Relaxed structures: Na3LiBr4

In Na3LiBr4, a fraction x of the Br atoms was replaced by Cl. Every composition used one cell of 8 atoms with 4 of these sites, and the atoms and the lattice relaxed.

Na3LiBr4 (P-43m), relaxed in r2SCAN+D3(BJ) (GPAW):
{"group": "P-43m", "cell": {"a": 6.32}, "sites": [["Br", "4e", 0.2669, 0.2669, 0.2669], ["Li", "1b", 0.5, 0.5, 0.5], ["Na", "3d", 0, 0, 0.5]]}

Na3LiBr2Cl2 (Cmm2), relaxed in r2SCAN+D3(BJ) (GPAW):
{"group": "Cmm2", "cell": {"a": 8.6, "b": 8.891, "c": 6.032}, "sites": [["Br", "4e", 0, 0.2683, 0.2719], ["Cl", "4d", 0.2334, 0.5, 0.7362], ["Li", "2b", 0, 0.5, 0.5196], ["Na", "2a", 0, 0, 0.5084], ["Na", "4c", 0.25, 0.25, 0.9779]]}

Na3LiCl4 (P-43m), relaxed in r2SCAN+D3(BJ) (GPAW):
{"group": "P-43m", "cell": {"a": 5.953}, "sites": [["Cl", "4e", 0.2682, 0.2682, 0.2682], ["Li", "1b", 0.5, 0.5, 0.5], ["Na", "3d", 0, 0, 0.5]]}
